Relaxed crystal structures

Ba4N2Te (P2/m), relaxed in r2SCAN+rVV10:
{"group": "P2/m", "cell": {"a": 6.518, "b": 4.32, "c": 8.271, "beta": 86.56}, "sites": [["Ba", "2m", 0.6624, 0, 0.1747], ["Ba", "2n", 0.1512, 0.5, 0.1848], ["N", "1a", 0, 0, 0], ["N", "1e", 0.5, 0.5, 0], ["Te", "1c", 0, 1, 0.5]]}

Sr4N2Te (P2/m), relaxed in r2SCAN+rVV10:
{"group": "P2/m", "cell": {"a": 6.39, "b": 4.039, "c": 7.818, "beta": 87.86}, "sites": [["Sr", "2m", 0.6671, 0, 0.1682], ["Sr", "2n", 0.151, 0.5, 0.1789], ["N", "1a", 0, 0, 0], ["N", "1e", 0.5, 0.5, 0], ["Te", "1c", 0, 0, 0.5]]}

Mg4As2Se (R-3m), relaxed in r2SCAN+rVV10:
{"group": "R-3m", "cell": {"a": 4.151, "c": 29.47}, "sites": [["Mg", "6c", 0, 0, 0.1346], ["Mg", "6c", 0, 0, 0.385], ["As", "6c", 0, 0, 0.2287], ["Se", "3a", 0, 0, 0]]}

Sr4ON2 (R-3m), relaxed in r2SCAN+rVV10:
{"group": "R-3m", "cell": {"a": 3.787, "c": 37.587}, "sites": [["Sr", "6c", 0, 0, 0.1136], ["Sr", "6c", 0, 0, 0.3716], ["N", "6c", 0, 0, 0.2497], ["O", "3a", 0, 0, 0]]}
